Relaxed structures from a DFT study of Ga on Al's site next to interstitial H in Al2O3 (R-3c)

They can include metastable forms, forms that only their symmetry keeps from distorting, and reference structures, such as a clean host or a free molecule. Many lattices were held, and may come from another functional. Learned potentials proposed many of the starting structures, and made any amorphous part.

A supercell with the defect (75 Al, 1 Ga, 1 H and 114 O atoms, charge -1), relaxed in r2SCAN:
191
Lattice="4.7596 10.9917 -4.3321 7.1393 -9.6178 -4.3321 -11.8989 -1.374 -4.3321" pbc="T T T"
Al -0.012 -0.002 -11.069
Al -0.01 -2.737 -10.59
Al -2.384 1.36 -10.59
Al 2.373 1.369 -10.591
O -3.108 -5.385 -9.751
O -0.919 -4.123 -9.757
O 1.648 -2.856 -9.752
O 4.026 -1.26 -9.75
O 1.457 0 -9.751
O -0.729 1.265 -9.757
O -3.11 2.855 -9.752
O -3.104 -2.856 -9.738
O -0.733 -1.26 -9.738
O -3.301 -0.005 -9.738
O 6.2 0.005 -9.736
O 4.023 1.264 -9.747
O 1.647 2.845 -9.743
O -0.927 4.117 -9.748
O -3.123 5.373 -9.746
Al -4.758 -5.498 -8.908
Al -0.001 -5.487 -8.906
Al 2.38 -1.371 -8.908
Al 7.145 -1.368 -8.912
Al -4.762 2.747 -8.908
Al -0.007 2.743 -8.906
Al 4.759 2.743 -8.905
Al -2.41 6.86 -8.906
Al -2.38 -1.374 -8.809
Al 9.519 0 -8.492
Al -4.762 -8.246 -8.422
Al -2.383 -4.118 -8.42
Al 2.383 -4.117 -8.424
Al -4.755 0.001 -8.42
Al -0.002 -0.005 -8.42
Al 4.763 -0.001 -8.422
Al -2.386 4.122 -8.424
Al 2.374 4.095 -8.423
Al -4.769 8.249 -8.423
O -3.84 -9.62 -7.581
O -6.413 -8.359 -7.582
O -1.663 -8.352 -7.582
O -4.035 -6.768 -7.58
O 0.725 -6.751 -7.579
O -6.225 -5.508 -7.587
O -1.463 -5.498 -7.58
O 3.302 -5.485 -7.574
O -4.05 -4.257 -7.604
O 0.734 -4.235 -7.586
O 5.496 -4.224 -7.585
O -1.631 -2.661 -7.586
O -6.414 -2.64 -7.586
O 3.124 -2.637 -7.586
O 7.874 -2.635 -7.581
O -3.869 -1.379 -7.586
O 0.953 -1.378 -7.604
O 5.686 -1.374 -7.583
O 10.438 -1.369 -7.595
O -6.41 -0.106 -7.58
O -1.639 -0.082 -7.586
O 3.12 -0.111 -7.58
O 7.874 -0.111 -7.595
O -4.042 1.514 -7.604
O 0.733 1.482 -7.58
O 5.492 1.484 -7.581
O 10.246 1.481 -7.595
O 3.305 2.736 -7.582
O 8.06 2.742 -7.582
O -6.223 2.757 -7.58
O -1.459 2.753 -7.586
O -4.037 4.024 -7.587
O 0.724 4.003 -7.579
O 5.489 4.006 -7.581
O -6.412 5.612 -7.583
O -1.66 5.602 -7.574
O 3.105 5.565 -7.58
O -3.849 6.872 -7.585
O 0.916 6.854 -7.57
O -6.415 8.136 -7.581
O -1.672 8.126 -7.581
O -4.034 9.731 -7.581
Al -4.76 -2.761 -6.761
Al 0.012 -2.742 -6.761
Al -2.391 1.38 -6.761
Al -7.141 -6.88 -6.739
Al -2.388 -6.871 -6.737
Al 2.377 -6.865 -6.735
Al 4.769 -2.744 -6.739
Al 9.523 -2.736 -6.737
Al -7.136 1.382 -6.737
Al 2.385 1.367 -6.737
Al 7.148 1.364 -6.737
Al -4.767 5.502 -6.739
Al -0.003 5.491 -6.735
Al 4.756 5.489 -6.739
Al -2.383 9.624 -6.739
Al -4.771 -5.497 -6.256
Al -0.002 -5.495 -6.258
Al 4.766 -5.498 -6.26
Al -7.138 -1.372 -6.258
Al 2.386 -1.384 -6.256
Al 7.154 -1.371 -6.258
Al 0.001 2.745 -6.258
Al 4.767 2.745 -6.258
Al -9.52 2.756 -6.258
Al -4.754 2.758 -6.256
Al -2.381 6.876 -6.26
Al 7.134 6.865 -6.259
Al 2.379 -9.622 -6.245
Al 2.384 6.87 -6.245
Ga -2.38 -1.375 -5.935
O -3.417 -2.957 -5.457
O -0.491 -1.481 -5.457
O -3.231 0.314 -5.457
O 4.034 -9.722 -5.437
O 1.648 -8.135 -5.409
O 6.424 -8.119 -5.403
O -0.922 -6.878 -5.418
O 3.841 -6.869 -5.414
O -3.116 -5.644 -5.412
O 1.651 -5.618 -5.414
O 6.415 -5.605 -5.418
O -5.556 -4.041 -5.422
O -0.725 -4.013 -5.415
O 4.048 -4.018 -5.414
O 1.518 -2.791 -5.422
O -8.07 -2.743 -5.414
O 6.221 -2.747 -5.42
O -10.249 -1.482 -5.409
O -5.493 -1.487 -5.415
O 4.038 -1.488 -5.416
O -7.875 0.115 -5.419
O 1.687 0.123 -5.413
O 6.408 0.11 -5.424
O -10.436 1.38 -5.415
O -5.709 1.399 -5.412
O -0.921 1.378 -5.415
O 3.852 1.378 -5.411
O -7.879 2.647 -5.411
O 1.658 2.641 -5.419
O 6.41 2.636 -5.419
O -3.102 2.71 -5.422
O -5.49 4.24 -5.416
O -0.72 4.239 -5.415
O 4.033 4.226 -5.415
O -3.304 5.514 -5.414
O 1.462 5.495 -5.409
O 6.218 5.49 -5.418
O 4.035 6.74 -5.403
O -0.731 6.761 -5.414
O 1.643 8.354 -5.436
O 6.409 8.352 -5.414
O 3.843 9.612 -5.436
Al 4.762 -8.251 -4.58
Al -2.377 -4.173 -4.559
Al 2.403 -4.143 -4.574
Al -9.523 0.003 -4.573
Al -4.805 0.023 -4.559
Al 0.043 0.028 -4.559
Al 4.768 -0.004 -4.574
Al 2.384 4.123 -4.573
Al -2.373 4.153 -4.574
Al 4.752 8.245 -4.58
H -2.379 -1.376 -4.354
Al 2.38 -6.881 -4.091
Al -4.791 -2.78 -4.105
Al 0.044 -2.759 -4.104
Al 4.763 -2.753 -4.092
Al -7.159 1.392 -4.091
Al -2.392 1.417 -4.105
Al 2.405 1.382 -4.091
Al 0.01 5.501 -4.091
Al 4.759 5.5 -4.09
O 3.113 -5.396 -3.253
O 0.938 -4.137 -3.249
O -1.586 -2.961 -3.211
O 3.118 -2.865 -3.241
O -4.15 -1.268 -3.211
O 0.745 -1.26 -3.238
O -6.252 0.025 -3.247
O 3.311 0 -3.247
O -1.403 0.106 -3.211
O -4.041 1.275 -3.238
O 0.767 1.28 -3.247
O -1.645 2.881 -3.248
O 3.118 2.868 -3.25
O 0.925 4.124 -3.249
O 3.108 5.388 -3.249
Al -2.379 -1.374 -2.604
Al 2.385 -1.375 -2.403
Al 0.007 2.748 -2.407
Al -0.003 0.003 -1.913
